Relaxed point defects in SnGeHf2Pt2 (I-42d)

Each is one defect in a periodic cell, named by the atoms that it adds and removes. Nearby atoms may have rearranged, and its site needn't be the most stable one. Unless it was free, the lattice is the bulk crystal's, which may come from another functional.

One Hf vacancy (Ge10Hf19Pt20Sn10, charge +2, atomic moments summing to 1.5 μB), relaxed in r2SCAN+rVV10:
59
Lattice="9.3394 3.1131 -6.2205 -3.1131 9.3394 -6.2205 9.3394 3.1131 6.2205" pbc="T T T"
Sn 6.229 12.452 -12.342
Sn 6.22 9.411 -9.35
Ge 9.392 12.462 -9.349
Pt 4.672 7.732 -7.794
Pt 7.754 11.048 -7.816
Pt 10.926 13.953 -7.761
Hf 6.211 9.364 -6.25
Ge 6.216 6.236 -6.235
Hf 9.312 6.216 -6.229
Hf 0 9.298 -6.186
Sn 3.115 9.326 -6.213
Hf 12.454 9.335 -6.212
Sn 9.326 9.372 -6.241
Ge 12.445 12.43 -6.232
Hf 9.335 12.497 -6.24
Pt 4.721 4.677 -4.666
Pt 1.518 7.763 -4.662
Pt 7.738 7.805 -4.689
Pt 4.738 10.884 -4.659
Pt 10.937 10.895 -4.682
Pt 13.898 13.977 -4.688
Pt 10.985 4.671 -4.642
Hf -0.028 6.228 -3.156
Hf 6.258 6.209 -3.164
Hf 3.099 3.114 -3.089
Ge 6.221 3.113 -3.112
Sn 3.116 6.215 -3.107
Sn 9.348 6.201 -3.128
Hf 12.482 6.228 -3.081
Hf 3.142 9.326 -3.085
Ge 6.233 9.333 -3.111
Hf 9.332 9.348 -3.091
Ge 12.457 9.338 -3.123
Hf 15.58 9.329 -3.095
Hf 6.232 12.446 -3.098
Sn 9.33 12.453 -3.101
Hf 12.437 12.456 -3.112
Pt 7.844 4.538 -1.591
Pt 4.701 7.803 -1.552
Pt 10.901 7.838 -1.564
Pt 4.644 1.611 -1.531
Pt 1.534 4.625 -1.545
Pt 17.13 7.828 -1.541
Pt 7.778 10.838 -1.534
Ge 3.124 3.125 0.002
Hf 6.26 3.075 -0.028
Ge 9.338 3.12 0.04
Sn 6.249 6.196 -0.015
Hf 9.38 6.207 -0.012
Sn 12.462 6.232 0.013
Hf 15.572 6.245 0.02
Hf 6.238 9.332 -0.005
Ge 9.347 9.32 -0.005
Hf 12.459 9.339 -0.024
Pt 4.629 4.656 1.536
Pt 7.835 7.754 1.538
Pt 10.844 4.674 1.568
Sn 6.241 3.103 3.107
Ge 9.334 6.221 3.114

One Hf vacancy (Ge10Hf19Pt20Sn10, charge +1, atomic moments summing to 0.7 μB), relaxed in r2SCAN+rVV10:
59
Lattice="9.3394 3.1131 -6.2205 -3.1131 9.3394 -6.2205 9.3394 3.1131 6.2205" pbc="T T T"
Sn 6.232 12.451 -12.362
Sn 6.22 9.41 -9.347
Ge 9.392 12.46 -9.348
Pt 4.671 7.735 -7.794
Pt 7.753 11.046 -7.816
Pt 10.932 13.951 -7.755
Ge 6.216 6.238 -6.239
Hf 9.312 6.204 -6.223
Hf -0.014 9.287 -6.193
Sn 3.108 9.325 -6.211
Hf 12.453 9.335 -6.213
Hf 6.211 9.366 -6.248
Sn 9.325 9.372 -6.242
Ge 12.452 12.435 -6.227
Hf 9.333 12.497 -6.239
Pt 4.723 4.677 -4.663
Pt 1.515 7.764 -4.66
Pt 7.739 7.802 -4.692
Pt 4.736 10.884 -4.657
Pt 10.942 10.898 -4.685
Pt 13.909 14.001 -4.672
Pt 10.974 4.654 -4.631
Hf -0.033 6.231 -3.151
Hf 6.263 6.207 -3.161
Hf 3.101 3.115 -3.085
Ge 6.215 3.112 -3.11
Sn 3.114 6.214 -3.106
Sn 9.353 6.206 -3.121
Hf 12.48 6.221 -3.08
Hf 3.14 9.326 -3.081
Ge 6.235 9.328 -3.114
Hf 9.335 9.344 -3.1
Ge 12.457 9.34 -3.121
Hf 15.575 9.336 -3.103
Hf 6.231 12.449 -3.101
Sn 9.333 12.447 -3.104
Hf 12.439 12.463 -3.113
Pt 7.846 4.538 -1.592
Pt 4.7 7.803 -1.551
Pt 10.905 7.837 -1.564
Pt 17.128 7.833 -1.552
Pt 4.639 1.611 -1.526
Pt 1.533 4.621 -1.541
Pt 7.775 10.835 -1.548
Ge 3.118 3.118 0.007
Hf 6.263 3.072 -0.027
Ge 9.341 3.117 0.037
Sn 6.251 6.196 -0.018
Hf 9.385 6.206 -0.009
Sn 12.468 6.232 0.014
Hf 15.583 6.254 0.02
Hf 6.233 9.346 -0.006
Ge 9.348 9.318 -0.01
Hf 12.461 9.34 -0.021
Pt 4.625 4.654 1.534
Pt 7.833 7.758 1.533
Pt 10.846 4.675 1.57
Sn 6.239 3.105 3.107
Ge 9.335 6.222 3.111

One Sn vacancy (Ge10Hf20Pt20Sn9, charge -1, atomic moments summing to 0.7 μB), relaxed in r2SCAN+rVV10:
59
Lattice="9.3394 3.1131 -6.2205 -3.1131 9.3394 -6.2205 9.3394 3.1131 6.2205" pbc="T T T"
Sn 6.24 9.337 -9.333
Ge 9.339 12.423 -9.326
Hf 6.23 12.452 -9.336
Pt 4.662 7.732 -7.784
Pt 7.785 10.943 -7.762
Pt 10.9 13.954 -7.782
Hf 9.345 6.124 -6.235
Ge 6.229 6.232 -6.217
Hf -0.08 9.323 -6.209
Sn 3.088 9.338 -6.225
Hf 6.223 9.335 -6.204
Sn 9.341 9.3 -6.217
Hf 12.45 9.337 -6.215
Ge 6.226 12.448 -6.204
Hf 9.342 12.45 -6.232
Ge 12.452 12.455 -6.238
Pt 4.736 4.669 -4.671
Pt 1.493 7.777 -4.668
Pt 7.726 7.771 -4.664
Pt 4.723 10.895 -4.667
Pt 10.955 10.892 -4.668
Pt 10.957 4.657 -4.63
Pt 13.958 14.019 -4.641
Hf 3.115 3.108 -3.106
Ge 6.232 3.135 -3.111
Hf 0.002 6.221 -3.115
Sn 3.112 6.22 -3.112
Hf 6.225 6.226 -3.116
Sn 9.327 6.223 -3.111
Hf 12.446 6.212 -3.138
Hf 3.111 9.342 -3.106
Ge 6.216 9.339 -3.113
Hf 9.335 9.342 -3.094
Ge 12.452 9.337 -3.112
Hf 15.566 9.334 -3.095
Hf 6.222 12.45 -3.051
Sn 9.336 12.452 -3.109
Hf 12.464 12.468 -3.143
Pt 4.667 1.609 -1.564
Pt 1.556 4.594 -1.557
Pt 10.902 7.832 -1.562
Pt 17.116 7.84 -1.573
Pt 4.667 7.851 -1.559
Pt 7.787 10.831 -1.567
Pt 7.783 4.616 -1.544
Ge 3.114 3.1 -0.017
Hf 6.224 3.113 -0.012
Hf 9.343 6.227 0.017
Sn 12.476 6.221 -0.004
Hf 15.651 6.239 0.002
Sn 6.223 6.252 0.002
Ge 9.336 9.329 0.006
Hf 12.454 9.338 -0.015
Hf 6.22 9.415 -0.017
Pt 4.607 4.672 1.551
Pt 10.842 4.666 1.555
Pt 7.839 7.791 1.556
Sn 6.225 3.109 3.108
Ge 9.345 6.218 3.107

One Sn vacancy (Ge10Hf20Pt20Sn9, charge -3, atomic moments summing to 0.7 μB), loosely relaxed in r2SCAN+rVV10:
59
Lattice="9.3394 3.1131 -6.2205 -3.1131 9.3394 -6.2205 9.3394 3.1131 6.2205" pbc="T T T"
Sn 6.222 9.342 -9.33
Ge 9.341 12.437 -9.321
Pt 4.646 7.739 -7.778
Pt 7.784 10.941 -7.766
Pt 10.911 13.953 -7.776
Hf 9.348 6.057 -6.241
Ge 6.226 6.23 -6.237
Hf -0.132 9.306 -6.213
Sn 3.072 9.345 -6.214
Hf 6.22 9.333 -6.199
Sn 9.337 9.282 -6.228
Ge 6.226 12.448 -6.198
Hf 9.343 12.446 -6.233
Ge 12.46 12.459 -6.221
Pt 4.736 4.673 -4.66
Pt 1.491 7.775 -4.659
Pt 7.73 7.755 -4.674
Pt 4.723 10.896 -4.657
Pt 10.958 10.877 -4.682
Pt 10.964 4.655 -4.625
Pt 13.94 14.019 -4.627
Hf 9.34 3.113 -3.152
Hf 3.112 3.1 -3.1
Ge 6.224 3.122 -3.101
Hf -0.004 6.219 -3.122
Sn 3.112 6.222 -3.111
Hf 6.231 6.229 -3.122
Sn 9.343 6.216 -3.109
Hf 12.47 6.216 -3.129
Hf 3.114 9.349 -3.101
Ge 6.247 9.34 -3.119
Hf 9.356 9.314 -3.118
Ge 12.453 9.336 -3.115
Hf 15.551 9.359 -3.114
Sn 9.337 12.431 -3.117
Hf 12.436 12.459 -3.129
Hf 6.228 12.447 -2.969
Pt 4.654 1.608 -1.556
Pt 1.554 4.589 -1.567
Pt 10.921 7.823 -1.559
Pt 4.673 7.859 -1.569
Pt 17.095 7.852 -1.581
Pt 7.812 10.817 -1.582
Pt 7.782 4.62 -1.544
Ge 3.106 3.096 0.001
Hf 6.221 3.116 -0.011
Hf 3.114 6.224 -0.013
Hf 9.347 6.23 0.021
Sn 12.49 6.213 0.007
Sn 6.228 6.276 -0.007
Hf 15.691 6.254 0.005
Ge 9.34 9.328 -0.018
Hf 12.453 9.338 -0.005
Hf 6.22 9.501 -0.022
Pt 4.609 4.686 1.539
Pt 7.836 7.806 1.548
Pt 10.842 4.664 1.563
Sn 6.226 3.125 3.102
Ge 9.32 6.217 3.102

One Ge vacancy (Ge9Hf20Pt20Sn10, charge -3, atomic moments summing to 0.7 μB), relaxed in r2SCAN+rVV10:
59
Lattice="9.3394 3.1131 -6.2205 -3.1131 9.3394 -6.2205 9.3394 3.1131 6.2205" pbc="T T T"
Sn 6.212 9.326 -9.353
Ge 9.322 12.443 -9.339
Pt 7.805 10.911 -7.858
Pt 4.66 7.729 -7.791
Pt 10.849 13.946 -7.758
Hf 9.338 6.238 -6.239
Ge 6.226 6.263 -6.232
Hf 0.008 9.334 -6.217
Sn 3.11 9.323 -6.199
Hf 12.45 9.339 -6.182
Hf 6.211 9.442 -6.21
Sn 9.335 9.357 -6.231
Ge 12.396 12.448 -6.213
Hf 9.18 12.469 -6.218
Pt 4.734 4.697 -4.671
Pt 10.959 4.676 -4.687
Pt 1.484 7.755 -4.669
Pt 7.722 7.812 -4.678
Pt 10.934 10.901 -4.651
Pt 13.939 14.001 -4.687
Pt 4.676 10.824 -4.594
Hf 3.158 3.14 -3.061
Ge 6.235 3.119 -3.119
Hf 9.336 3.113 -3.097
Hf -0.002 6.185 -3.134
Sn 3.109 6.224 -3.108
Sn 9.345 6.235 -3.133
Hf 12.451 6.221 -3.121
Hf 6.22 6.266 -3.134
Hf 3.061 9.311 -3.06
Ge 6.201 9.34 -3.1
Hf 9.327 9.344 -3.104
Ge 12.45 9.337 -3.112
Hf 15.573 9.334 -3.104
Sn 9.34 12.471 -3.093
Hf 12.447 12.459 -3.121
Pt 7.755 4.652 -1.638
Pt 10.898 7.835 -1.57
Pt 17.113 7.847 -1.555
Pt 7.786 10.831 -1.557
Pt 4.709 1.62 -1.537
Pt 1.575 4.623 -1.535
Pt 4.645 7.827 -1.533
Ge 3.162 3.113 0.007
Hf 6.382 3.096 0.002
Hf 9.348 6.119 0.01
Sn 6.225 6.204 -0.01
Sn 12.448 6.237 0.021
Hf 15.55 6.231 0.004
Hf 6.223 9.328 -0.019
Ge 9.331 9.298 -0.012
Hf 12.449 9.339 -0.023
Sn 6.223 12.45 -0.028
Pt 7.838 7.754 1.542
Pt 4.627 4.664 1.569
Pt 10.882 4.738 1.627
Hf 9.335 3.111 2.992
Sn 6.218 3.089 3.128
Ge 9.356 6.218 3.12

One interstitial Hf atom (Ge10Hf21Pt20Sn10, charge +2, atomic moments summing to 1.6 μB), relaxed in r2SCAN+rVV10:
61
Lattice="9.3394 3.1131 -6.2205 -3.1131 9.3394 -6.2205 9.3394 3.1131 6.2205" pbc="T T T"
Sn 6.276 9.399 -9.278
Ge 9.345 12.448 -9.334
Pt 4.686 7.726 -7.806
Pt 7.804 10.971 -7.763
Pt 10.887 13.96 -7.786
Ge 12.406 12.53 -6.291
Hf 3.128 6.239 -6.224
Ge 6.228 6.229 -6.209
Hf 9.336 6.222 -6.224
Sn -3.088 9.342 -6.211
Sn 3.12 9.336 -6.217
Hf 6.226 9.345 -6.204
Sn 9.326 9.34 -6.226
Hf 0.007 9.354 -6.2
Hf 9.329 12.456 -6.227
Pt 4.731 4.681 -4.669
Pt 10.955 4.672 -4.654
Pt 1.508 7.784 -4.671
Pt 7.721 7.79 -4.665
Pt 4.729 10.89 -4.665
Pt 10.962 10.899 -4.672
Hf 13.861 10.896 -4.667
Pt 13.973 14.003 -4.673
Hf 3.1 3.122 -3.112
Ge 6.229 3.145 -3.114
Hf 9.356 3.124 -3.096
Hf -0.002 6.228 -3.146
Sn 3.117 6.231 -3.119
Hf 6.229 6.233 -3.13
Sn 9.34 6.233 -3.116
Hf 12.459 6.212 -3.119
Hf 3.122 9.328 -3.111
Ge 6.227 9.343 -3.126
Hf 9.334 9.351 -3.119
Hf 6.236 12.453 -3.136
Sn 9.344 12.474 -3.127
Ge 12.405 9.263 -3.044
Hf 15.66 9.264 -3.019
Hf 12.366 12.615 -3.022
Pt 1.477 4.569 -1.631
Pt 7.803 4.601 -1.575
Pt 7.822 10.879 -1.595
Pt 4.611 1.681 -1.488
Pt 4.683 7.845 -1.53
Pt 10.885 7.839 -1.543
Pt 17.151 7.795 -1.52
Hf 3.021 6.07 -0.092
Sn 6.27 6.162 -0.059
Hf 6.32 9.419 -0.1
Ge 3.088 3.111 0.028
Hf 6.239 3.111 -0.001
Ge 9.341 3.113 -0.001
Hf 9.343 6.232 0.004
Sn 12.457 6.232 0.001
Hf 15.576 6.237 0.027
Ge 9.355 9.347 -0.007
Pt 10.837 4.675 1.539
Pt 7.791 7.786 1.539
Pt 4.634 4.68 1.575
Sn 6.236 3.09 3.117
Ge 9.323 6.2 3.08

One interstitial Hf atom (Ge10Hf21Pt20Sn10, charge -2), relaxed in r2SCAN+rVV10:
61
Lattice="9.3394 3.1131 -6.2205 -3.1131 9.3394 -6.2205 9.3394 3.1131 6.2205" pbc="T T T"
Sn 6.249 9.381 -9.299
Hf 6.247 12.448 -9.31
Ge 9.352 12.456 -9.336
Pt 4.727 7.699 -7.761
Pt 7.805 10.975 -7.767
Pt 10.904 13.964 -7.787
Ge 6.233 6.218 -6.207
Hf 9.349 6.22 -6.212
Sn -3.082 9.315 -6.192
Sn 3.137 9.333 -6.223
Hf 6.234 9.35 -6.208
Sn 9.317 9.333 -6.23
Hf 0.004 9.354 -6.211
Ge 6.232 12.448 -6.221
Hf 9.347 12.47 -6.246
Ge 12.411 12.466 -6.221
Pt 4.728 4.679 -4.672
Pt 1.501 7.796 -4.675
Pt 7.719 7.786 -4.662
Pt 4.736 10.891 -4.661
Pt 10.882 10.9 -4.679
Hf 13.918 10.886 -4.663
Pt 10.958 4.671 -4.645
Pt 13.933 14.049 -4.64
Hf 3.102 3.124 -3.111
Ge 6.22 3.145 -3.104
Hf -0.003 6.238 -3.139
Sn 3.117 6.246 -3.124
Hf 6.229 6.222 -3.126
Sn 9.34 6.227 -3.114
Hf 12.454 6.231 -3.105
Hf 3.13 9.332 -3.096
Ge 6.235 9.344 -3.124
Hf 9.346 9.344 -3.103
Ge 12.404 9.336 -3.106
Sn 9.34 12.487 -3.135
Hf 15.67 9.266 -3.044
Hf 12.352 12.583 -3.019
Pt 1.458 4.547 -1.65
Pt 7.812 4.6 -1.573
Pt 4.71 7.853 -1.574
Pt 7.828 10.894 -1.624
Pt 4.595 1.694 -1.478
Pt 10.89 7.843 -1.549
Pt 17.171 7.785 -1.478
Hf 3.002 6.095 -0.097
Hf 6.312 9.406 -0.075
Ge 3.076 3.122 0.032
Hf 6.241 3.112 -0.011
Sn 6.239 6.168 -0.036
Hf 9.338 6.231 -0.005
Sn 12.453 6.23 0
Hf 15.569 6.225 0.021
Ge 9.347 9.365 -0.007
Hf 12.462 9.358 -0.022
Pt 10.834 4.671 1.53
Pt 7.847 7.794 1.533
Pt 4.6 4.629 1.56
Sn 6.242 3.11 3.107
Hf 9.343 3.124 3.084
Ge 9.319 6.188 3.066

One interstitial Sn atom (Ge10Hf20Pt20Sn11, charge -2), loosely relaxed in r2SCAN+rVV10:
61
Lattice="9.3394 3.1131 -6.2205 -3.1131 9.3394 -6.2205 9.3394 3.1131 6.2205" pbc="T T T"
Hf 6.272 12.438 -9.333
Ge 9.341 12.45 -9.309
Sn 6.097 9.283 -9.147
Pt 10.902 13.925 -7.762
Pt 4.587 7.692 -7.724
Pt 7.78 10.96 -7.686
Ge 6.18 6.222 -6.204
Hf 9.305 6.264 -6.235
Sn 3.059 9.332 -6.225
Hf 6.185 9.339 -6.179
Sn 9.318 9.344 -6.188
Hf -0.064 9.354 -6.214
Hf 12.408 9.355 -6.208
Ge 12.527 12.449 -6.195
Hf 9.346 12.46 -6.205
Sn -2.018 7.378 -5.06
Pt 10.939 4.733 -4.689
Pt 1.495 7.779 -4.67
Pt 7.71 7.769 -4.702
Pt 4.662 10.911 -4.681
Pt 4.725 4.663 -4.629
Pt 10.921 10.878 -4.645
Pt 13.871 14.077 -4.586
Ge 6.14 9.382 -3.275
Hf 12.482 6.174 -3.155
Sn 9.326 12.498 -3.16
Hf 3.077 3.122 -3.106
Ge 6.202 3.109 -3.096
Sn 3.072 6.194 -3.125
Hf 6.258 6.246 -3.075
Sn 9.321 6.224 -3.12
Hf -0.052 6.25 -3.095
Hf 3.066 9.313 -3.088
Ge 12.442 9.324 -3.128
Hf 15.478 9.349 -3.103
Hf 12.407 12.452 -3.129
Hf 9.286 9.274 -3.021
Pt 7.708 11.048 -1.699
Pt 4.629 1.615 -1.567
Pt 7.77 4.549 -1.575
Pt 1.52 4.622 -1.551
Pt 4.567 7.776 -1.585
Pt 11.045 7.759 -1.648
Pt 17.024 7.912 -1.597
Hf 6.902 8.701 -0.792
Hf 9.278 6.271 -0.093
Sn 18.526 6.393 -0.082
Ge 9.582 9.166 -0.094
Ge 3.081 3.117 -0.032
Hf 6.199 3.078 -0.039
Ge 9.319 3.115 0.001
Sn 6.181 6.102 0.025
Sn 12.468 6.208 0
Hf 15.525 6.218 0.024
Hf 12.459 9.293 0.01
Pt 4.577 4.634 1.53
Pt 10.802 4.715 1.516
Pt 7.831 7.681 1.674
Hf 9.267 3.211 3.037
Sn 6.191 3.109 3.111
Ge 9.323 6.229 3.119

One interstitial Sn atom (Ge10Hf20Pt20Sn11, charge -1, atomic moments summing to 0.7 μB), loosely relaxed in r2SCAN+rVV10:
61
Lattice="9.3394 3.1131 -6.2205 -3.1131 9.3394 -6.2205 9.3394 3.1131 6.2205" pbc="T T T"
Hf 6.263 12.442 -9.334
Ge 9.328 12.453 -9.314
Sn 6.099 9.278 -9.149
Pt 10.887 13.937 -7.771
Pt 4.585 7.692 -7.727
Pt 7.769 10.962 -7.69
Ge 6.181 6.224 -6.205
Hf 9.301 6.27 -6.232
Sn 3.061 9.333 -6.222
Hf 6.182 9.336 -6.178
Sn 9.313 9.347 -6.202
Hf -0.064 9.359 -6.204
Hf 12.408 9.352 -6.215
Hf 9.343 12.464 -6.217
Ge 12.533 12.46 -6.204
Pt 10.93 4.734 -4.689
Pt 1.498 7.782 -4.664
Pt 7.708 7.78 -4.675
Pt 4.667 10.917 -4.681
Pt 10.931 10.889 -4.663
Pt 4.715 4.658 -4.64
Pt 13.87 14.087 -4.584
Ge 6.136 9.392 -3.273
Sn 9.343 12.5 -3.159
Hf 3.081 3.122 -3.098
Ge 6.196 3.114 -3.093
Sn 3.069 6.197 -3.125
Hf 6.23 6.228 -3.095
Sn 9.315 6.223 -3.116
Hf 12.457 6.186 -3.143
Hf -0.063 6.25 -3.099
Hf 3.065 9.32 -3.082
Hf 9.336 9.314 -3.089
Ge 12.436 9.331 -3.124
Hf 15.487 9.348 -3.099
Hf 12.411 12.459 -3.132
Pt 7.764 11 -1.706
Pt 4.63 1.614 -1.557
Pt 1.516 4.624 -1.554
Pt 7.766 4.571 -1.569
Pt 4.571 7.778 -1.582
Pt 10.989 7.78 -1.625
Pt 17.031 7.911 -1.591
Hf 6.946 8.644 -0.829
Hf 9.301 6.227 -0.053
Sn 18.537 6.385 -0.088
Ge 9.595 9.217 -0.07
Ge 3.077 3.122 -0.024
Hf 6.195 3.082 -0.03
Ge 9.316 3.111 0.003
Sn 6.163 6.091 0.041
Sn 12.455 6.211 0.001
Hf 15.524 6.214 0.019
Hf 12.464 9.302 0.012
Sn 7.289 10.454 1.126
Pt 4.563 4.636 1.548
Pt 10.813 4.699 1.53
Pt 7.851 7.663 1.651
Sn 6.19 3.113 3.113
Hf 9.281 3.192 3.056
Ge 9.331 6.221 3.128

One interstitial Sn atom (Ge10Hf20Pt20Sn11, charge -3, atomic moments summing to 0.7 μB), loosely relaxed in r2SCAN+rVV10:
61
Lattice="9.3394 3.1131 -6.2205 -3.1131 9.3394 -6.2205 9.3394 3.1131 6.2205" pbc="T T T"
Hf 6.274 12.439 -9.332
Ge 9.347 12.448 -9.303
Sn 6.091 9.287 -9.134
Pt 10.909 13.923 -7.752
Pt 4.578 7.688 -7.718
Pt 7.785 10.961 -7.685
Ge 6.177 6.221 -6.204
Hf 9.302 6.26 -6.231
Hf -0.059 9.343 -6.219
Sn 3.052 9.337 -6.223
Hf 6.178 9.335 -6.174
Sn 9.314 9.342 -6.181
Hf 12.406 9.347 -6.206
Ge 12.528 12.445 -6.191
Hf 9.345 12.462 -6.203
Sn -2.001 7.366 -5.058
Pt 10.939 4.725 -4.693
Pt 7.711 7.759 -4.707
Pt 4.664 10.925 -4.688
Pt 4.724 4.66 -4.633
Pt 1.499 7.79 -4.648
Pt 10.92 10.88 -4.648
Pt 13.874 14.071 -4.585
Ge 6.143 9.364 -3.287
Hf 12.493 6.159 -3.162
Sn 9.327 12.507 -3.164
Hf 3.073 3.127 -3.112
Ge 6.203 3.111 -3.098
Hf -0.049 6.237 -3.099
Sn 3.072 6.191 -3.126
Hf 6.254 6.244 -3.071
Sn 9.33 6.226 -3.115
Hf 3.075 9.322 -3.093
Ge 12.44 9.325 -3.134
Hf 15.473 9.353 -3.107
Hf 12.403 12.449 -3.127
Hf 9.28 9.281 -2.99
Pt 11.079 7.745 -1.676
Pt 7.702 11.07 -1.696
Pt 4.632 1.624 -1.57
Pt 7.771 4.54 -1.578
Pt 4.543 7.773 -1.583
Pt 17.023 7.916 -1.598
Pt 1.518 4.617 -1.545
Hf 6.899 8.723 -0.806
Hf 9.272 6.295 -0.092
Sn 18.522 6.391 -0.08
Ge 9.61 9.146 -0.098
Ge 3.082 3.112 -0.032
Hf 6.196 3.088 -0.039
Ge 9.323 3.123 -0.005
Sn 6.175 6.111 0.006
Sn 12.465 6.207 -0.003
Hf 15.528 6.218 0.027
Hf 12.443 9.289 0.015
Pt 4.578 4.636 1.533
Pt 10.796 4.722 1.511
Pt 7.814 7.679 1.684
Hf 9.267 3.211 3.037
Sn 6.193 3.114 3.115
Ge 9.317 6.229 3.119

One interstitial Ge atom (Ge11Hf20Pt20Sn10, charge +4), loosely relaxed in r2SCAN+rVV10:
61
Lattice="9.3394 3.1131 -6.2205 -3.1131 9.3394 -6.2205 9.3394 3.1131 6.2205" pbc="T T T"
Hf 6.192 12.385 -9.466
Ge 9.403 12.443 -9.4
Sn 6.222 9.326 -9.323
Pt 7.859 10.909 -7.839
Pt 10.924 13.925 -7.772
Pt 4.694 7.733 -7.746
Ge 6.224 6.212 -6.215
Hf 9.321 6.209 -6.229
Hf 0.006 9.311 -6.214
Sn 3.108 9.33 -6.23
Sn 9.348 9.306 -6.22
Hf 6.236 9.353 -6.198
Hf 9.535 12.359 -6.218
Ge 12.506 12.404 -6.228
Pt 4.732 4.625 -4.656
Pt 10.943 4.652 -4.689
Pt 1.525 7.752 -4.683
Pt 7.711 7.773 -4.665
Pt 13.937 13.959 -4.689
Pt 4.69 10.838 -4.609
Pt 10.985 10.83 -4.646
Ge 6.208 3.045 -3.131
Hf 3.086 3.082 -3.121
Hf 0.031 6.2 -3.14
Sn 3.118 6.185 -3.115
Hf 6.225 6.188 -3.134
Sn 9.358 6.227 -3.123
Hf 12.462 6.197 -3.142
Hf 3.113 9.287 -3.082
Ge 6.243 9.303 -3.092
Hf 9.353 9.311 -3.092
Ge 12.479 9.319 -3.099
Hf 15.551 9.332 -3.07
Sn 9.318 12.392 -3.145
Hf 12.457 12.408 -3.122
Hf 6.25 12.372 -2.973
Pt 4.621 1.549 -1.607
Pt 1.549 4.577 -1.562
Pt 4.687 7.793 -1.568
Pt 10.931 7.833 -1.565
Pt 7.798 4.582 -1.545
Pt 17.125 7.821 -1.536
Pt 7.81 10.792 -1.528
Ge 10.178 3.728 -0.809
Hf 6.029 3.056 -0.061
Ge 3.054 3.085 -0.018
Hf 3.11 6.185 -0.009
Sn 6.22 6.215 0.029
Sn 12.469 6.212 -0.021
Hf 15.574 6.207 0.014
Hf 9.348 6.397 0.008
Hf 6.226 9.307 -0.014
Hf 12.483 9.327 -0.008
Ge 9.36 9.357 0.013
Sn 6.226 12.421 -0.003
Ge 8.444 3.744 0.839
Pt 4.592 4.654 1.544
Pt 10.799 4.653 1.532
Pt 7.819 7.784 1.577
Sn 6.189 3.122 3.141
Ge 9.303 6.238 3.146

One interstitial Ge atom (Ge11Hf20Pt20Sn10, charge -2), loosely relaxed in r2SCAN+rVV10:
61
Lattice="9.3394 3.1131 -6.2205 -3.1131 9.3394 -6.2205 9.3394 3.1131 6.2205" pbc="T T T"
Ge 9.327 12.463 -9.351
Sn 6.2 9.365 -9.325
Pt 4.56 7.662 -7.892
Pt 7.837 10.944 -7.885
Pt 10.876 13.987 -7.794
Ge 6.182 6.169 -6.258
Hf 6.143 9.091 -6.275
Sn 9.323 9.326 -6.258
Hf 9.326 6.237 -6.249
Sn 3.095 9.317 -6.227
Hf 12.438 9.33 -6.186
Hf -0.005 9.35 -6.22
Hf 9.318 12.526 -6.21
Ge 12.431 12.469 -6.225
Ge 7.118 11.109 -5.167
Pt 4.707 4.697 -4.69
Pt 10.948 4.693 -4.704
Pt 7.716 7.719 -4.675
Pt 1.468 7.784 -4.669
Pt 10.93 10.918 -4.691
Pt 13.934 14.032 -4.676
Pt 4.631 10.795 -4.609
Hf 9.334 3.161 -3.154
Ge 12.4 9.319 -3.174
Hf 9.263 9.383 -3.169
Hf 12.425 12.459 -3.151
Ge 6.212 3.124 -3.123
Hf -0.017 6.215 -3.126
Sn 3.088 6.241 -3.116
Sn 9.328 6.24 -3.122
Hf 12.424 6.232 -3.127
Hf 6.172 6.252 -3.133
Hf 3.064 9.324 -3.079
Hf 15.551 9.339 -3.132
Sn 9.331 12.503 -3.1
Hf 3.179 3.178 -3.047
Ge 6.163 9.293 -3.047
Pt 7.667 4.668 -1.649
Pt 10.863 7.904 -1.612
Pt 4.701 1.619 -1.534
Pt 1.57 4.624 -1.54
Pt 4.619 7.833 -1.516
Pt 17.084 7.854 -1.549
Pt 7.767 10.862 -1.539
Ge 9.714 3.748 -0.443
Ge 3.138 3.118 0.002
Hf 6.294 3.108 0.001
Sn 6.206 6.219 -0.008
Hf 15.542 6.237 0.001
Hf 9.351 6.347 -0.008
Sn 12.439 6.29 -0.035
Hf 6.201 9.355 -0.002
Ge 9.307 9.375 -0.021
Hf 12.412 9.354 -0.039
Pt 4.617 4.648 1.552
Pt 7.793 7.814 1.551
Pt 10.921 4.924 1.69
Sn 6.234 3.105 3.101
Hf 9.364 3.204 3.063
Ge 9.31 6.283 3.128
Sn 9.325 3.123 6.195
